Relaxed point defects in AlTaO4 (C2/m)

Each is one defect in a periodic cell, named by the atoms that it adds and removes. Nearby atoms may have rearranged, and its site needn't be the most stable one. Unless it was free, the lattice is the bulk crystal's, which may come from another functional.

One O vacancy (Al18O71Ta18), relaxed in r2SCAN:
107
Lattice="0 -11.3356 0 -8.0278 17.0033 6.1508 -10.1686 0 -6.152" pbc="T T T"
Ta -11.962 -3.777 -4.513
Ta -11.971 0 -4.507
Ta -11.962 3.777 -4.513
O -12.451 -5.668 -4.323
O -12.465 -1.889 -4.321
O -12.465 1.889 -4.321
Al -8.334 -7.574 -4.182
Al -8.334 -3.762 -4.182
Al -8.369 0 -4.182
O -7.965 -9.502 -3.95
O -7.982 -5.668 -3.952
O -7.965 -1.834 -3.95
O -10.171 -7.576 -3.913
O -10.171 -3.76 -3.913
O -10.185 0 -3.901
O -6.039 -1.832 -2.253
O -6.039 1.832 -2.253
O -6.048 -5.668 -2.243
O -8.233 -3.763 -2.213
O -12.113 0 -2.239
O -8.247 0 -2.185
O -14.304 1.898 -2.188
O -12.104 3.777 -2.24
O -8.233 3.763 -2.213
O -14.308 5.668 -2.224
O -12.104 7.558 -2.24
O -14.304 9.438 -2.188
Al -7.87 -5.668 -1.981
Al -7.862 -1.871 -1.968
Al -13.936 0 -1.965
Al -7.862 1.871 -1.968
Al -13.932 3.794 -1.972
Al -13.932 7.542 -1.972
O -3.772 -7.564 -1.844
O -3.772 -3.772 -1.844
O -9.825 -1.887 -1.826
O -3.731 0 -1.789
O -9.825 1.887 -1.826
O -9.815 5.668 -1.842
Ta -4.252 -9.455 -1.637
Ta -4.257 -5.668 -1.65
Ta -10.313 -3.776 -1.644
Ta -4.252 -1.881 -1.637
Ta -10.325 0 -1.634
Ta -10.313 3.776 -1.644
O -1.665 -7.558 -0.162
O -1.665 -3.777 -0.162
O -7.716 -1.89 -0.157
O -1.636 0 -0.152
O -7.716 1.89 -0.157
O -13.8 3.902 -0.152
O -7.727 5.668 -0.167
O -13.8 7.433 -0.152
O -13.799 11.336 -0.155
O -4.388 -5.668 0.152
O -4.402 -1.895 0.162
O -10.471 0 0.164
O -4.402 1.895 0.162
O -10.454 3.782 0.157
O -16.517 5.668 0.159
O -10.454 7.554 0.157
O -16.532 9.429 0.158
O -16.532 13.242 0.158
Ta -7.867 1.889 1.643
Ta -7.861 5.668 1.634
Ta -13.928 7.473 1.644
Ta -7.867 9.447 1.643
Ta -13.95 11.336 1.644
Ta -13.928 15.198 1.644
O -8.369 0 1.829
O -8.355 3.778 1.829
O -8.355 7.557 1.829
O -14.432 9.413 1.821
O -14.432 13.259 1.821
Al -4.251 -1.893 1.977
Al -4.251 1.893 1.977
Al -10.316 3.791 1.972
Al -4.248 5.668 1.965
Al -10.316 7.544 1.972
Al -10.329 11.336 1.973
O -3.873 -3.779 2.199
O -6.077 -1.887 2.247
O -3.882 0 2.21
O -9.952 1.895 2.2
O -6.077 1.887 2.247
O -3.873 3.779 2.199
O -12.143 3.871 2.242
O -9.93 5.668 2.205
O -6.075 5.668 2.234
O -12.143 7.465 2.242
O -9.952 9.44 2.2
O -12.155 11.336 2.244
O -7.999 5.668 3.908
O -10.201 7.558 3.95
O -8.008 9.449 3.908
O -10.21 11.336 3.945
O -8.008 13.223 3.908
O -10.201 15.113 3.95
Al -9.82 5.668 4.187
Al -9.835 9.443 4.174
Al -9.835 13.228 4.174
O -5.722 3.779 4.316
O -5.722 7.556 4.316
O -5.722 11.336 4.328
Ta -6.218 1.892 4.511
Ta -6.213 5.668 4.509
Ta -6.218 9.444 4.511
